Relaxed structures from a DFT study of the aqueous equilibrium [VOF3(OH)(H2O)]⁻ ⇌ [VO2F3]²⁻ + H2O + H⁺

They can include metastable forms and fragments. Learned potentials proposed many of the starting structures.

A dissolved species (3 F, 2 O and 1 V atoms, charge -2, singlet), relaxed in B3LYP-D4 in a continuum of water:
6
pbc="F F F"
V -0.098 -0.022 -0.02
F -0.297 0.529 1.8
F 0.655 -0.441 -1.727
F 1.709 0.384 0.355
O -1.191 1.041 -0.607
O -0.779 -1.491 0.2

A dissolved species with 12 outer waters (3 F, 24 H, 14 O and 1 V atoms, charge -2, singlet), relaxed in B3LYP-D4 in a continuum of water:
42
pbc="F F F"
V -1.703 0.342 1.26
F -3.516 0.837 1.406
F -1.415 2.009 2.073
F 0.274 0.372 1.267
O -1.795 -1.042 2.102
O -1.747 0.037 -0.342
O -1.435 -2.513 -1.364
H -1.267 -3.002 -0.529
H -1.578 -1.588 -1.058
O -1.03 4.091 0.314
H -1.216 3.417 1
H -0.051 4.029 0.193
O -2.043 2.519 -1.786
H -1.691 3.121 -1.091
H -1.961 1.634 -1.379
O 3.835 0.068 -1.363
H 4.404 0.315 -0.619
H 3.559 -0.871 -1.179
O -0.903 -3.461 1.22
H -1.247 -4.232 1.695
H -1.344 -2.674 1.62
O 1.704 3.669 0.06
H 1.829 3.3 0.964
H 1.617 2.854 -0.491
O -5.047 -0.144 -0.615
H -4.408 -0.49 -1.256
H -4.49 0.21 0.112
O 0.874 -2.474 -2.804
H 0.021 -2.511 -2.296
H 0.87 -3.267 -3.36
O 1.324 1.216 -1.176
H 2.224 0.818 -1.223
H 0.921 0.841 -0.367
O 2.891 -2.426 -0.912
H 2.183 -2.488 -1.597
H 2.401 -2.313 -0.06
O 1.758 2.277 2.504
H 1.192 1.567 2.125
H 2.607 1.847 2.685
O 1.525 -2.051 1.448
H 0.769 -2.675 1.422
H 1.101 -1.167 1.399

A dissolved species with 12 outer waters (3 F, 24 H, 14 O and 1 V atoms, charge -2, singlet), relaxed in B3LYP-D4 in a continuum of water:
42
pbc="F F F"
V 0.187 -0.072 2.009
F -1.635 0.188 2.499
F 0.455 1.227 3.305
F 2.078 0.133 1.81
O 0.242 -1.659 2.37
O -0.101 0.143 0.4
O -2.581 -0.135 -0.924
H -2.259 -0.308 -1.839
H -1.76 -0.122 -0.388
O 3.229 -1.174 -0.234
H 2.865 -0.629 0.501
H 2.562 -1.08 -0.944
O -1.419 -0.582 -3.416
H -1.308 0.259 -3.885
H -0.549 -0.738 -2.976
O 1.954 -2.601 4.404
H 2.637 -3.064 3.895
H 1.34 -2.258 3.722
O 0.51 -3.741 -1.474
H 1.024 -4.32 -2.057
H 1.009 -3.73 -0.615
O -2.89 2.548 -0.804
H -3.615 2.886 -1.35
H -2.895 1.56 -0.918
O -2.634 2.672 1.994
H -2.298 1.77 2.191
H -2.828 2.658 1.031
O -0.076 2.611 -0.856
H -0.037 1.756 -0.367
H -1.037 2.729 -1.015
O 0.851 -1.053 -1.894
H 0.734 -2.033 -1.811
H 0.475 -0.68 -1.062
O 1.892 -3.394 0.854
H 2.483 -2.694 0.491
H 1.261 -2.886 1.406
O -0.29 4.177 1.535
H -0.066 3.729 0.693
H -1.105 3.702 1.814
O 1.396 1.569 -3.011
H 0.867 2.011 -2.309
H 1.334 0.625 -2.777

A dissolved species with 12 outer waters (3 F, 26 H, 15 O and 1 V atoms, charge -2, singlet), relaxed in B3LYP-D4 in a continuum of water:
45
pbc="F F F"
V -0.205 -2.594 0.215
F -0.361 -2.521 -1.714
F 0.346 -2.168 1.98
F 1.145 -1.295 -0.183
O -1.801 -2.331 0.471
O 0.11 -4.174 0.282
O 0.821 2.478 -1.143
H -0.131 2.302 -1.358
H 1.307 1.735 -1.571
O -1.813 -0.62 -2.899
H -1.715 -0.718 -3.858
H -1.224 -1.304 -2.5
O 1.36 2.145 1.463
H 1.542 3.012 1.855
H 1.128 2.313 0.505
O 1.548 -2.145 -3.669
H 0.884 -2.389 -2.993
H 1.882 -1.286 -3.336
O -0.096 0.315 2.922
H 0.167 -0.568 2.578
H 0.399 0.976 2.382
O 0.557 0.581 5.581
H -0.275 0.805 6.024
H 0.312 0.483 4.628
O 2.117 0.226 -2.187
H 3.041 0.363 -1.873
H 1.718 -0.338 -1.488
O 3.077 -0.034 1.289
H 2.581 0.803 1.437
H 2.411 -0.606 0.854
O -3.487 1.898 0.337
H -3.2 1.155 0.932
H -4.381 1.659 0.052
O -2.653 -0.103 1.959
H -2.426 -0.884 1.408
H -1.784 0.152 2.352
O 4.583 0.542 -0.931
H 4.117 0.366 -0.073
H 4.861 1.469 -0.88
O -1.769 1.942 -1.82
H -2.394 1.906 -1.055
H -1.772 1.035 -2.201
O -3.916 -1.539 -1.245
H -3.273 -1.869 -0.585
H -3.335 -1.173 -1.943

A dissolved species with 12 outer waters (3 F, 26 H, 15 O and 1 V atoms, charge -2, singlet), relaxed in B3LYP-D4 in a continuum of water:
45
pbc="F F F"
V 0.713 -0.377 0.145
F 1.169 -0.296 -1.683
F 0.465 0.326 1.834
F 2.426 0.766 0.27
O -0.871 -0.794 -0.104
O 1.447 -1.781 0.509
O -0.1 1.876 -0.47
H -0.488 1.827 -1.381
H 0.643 2.515 -0.524
O 2.984 -2.308 2.75
H 2.436 -2.206 1.939
H 3.652 -2.97 2.517
O 0.349 -2.372 -3.213
H 0.4 -3.069 -2.519
H 0.728 -1.59 -2.756
O 3.812 0.366 2.497
H 3.621 -0.582 2.673
H 3.317 0.547 1.66
O -1.423 1.714 -2.872
H -2.233 2.172 -2.548
H -1.662 0.758 -2.884
O -2.052 -1.001 -2.599
H -1.771 -0.909 -1.662
H -1.328 -1.549 -2.975
O -3.1 -0.02 1.307
H -2.318 -0.328 0.789
H -3.866 -0.314 0.791
O -2.446 2.638 0.767
H -2.776 1.749 1.032
H -1.55 2.442 0.403
O -1.904 -3.345 0.114
H -2.628 -3.361 -0.53
H -1.565 -2.419 0.079
O -3.572 3.056 -1.698
H -3.245 2.922 -0.771
H -4.402 2.558 -1.746
O 2.483 1.835 4.394
H 3.161 2.171 4.998
H 2.984 1.303 3.725
O 0.574 -4.055 -0.957
H 1.027 -3.35 -0.449
H -0.351 -3.984 -0.627
O 2.328 3.268 -0.441
H 2.429 3.829 0.342
H 2.505 2.344 -0.124
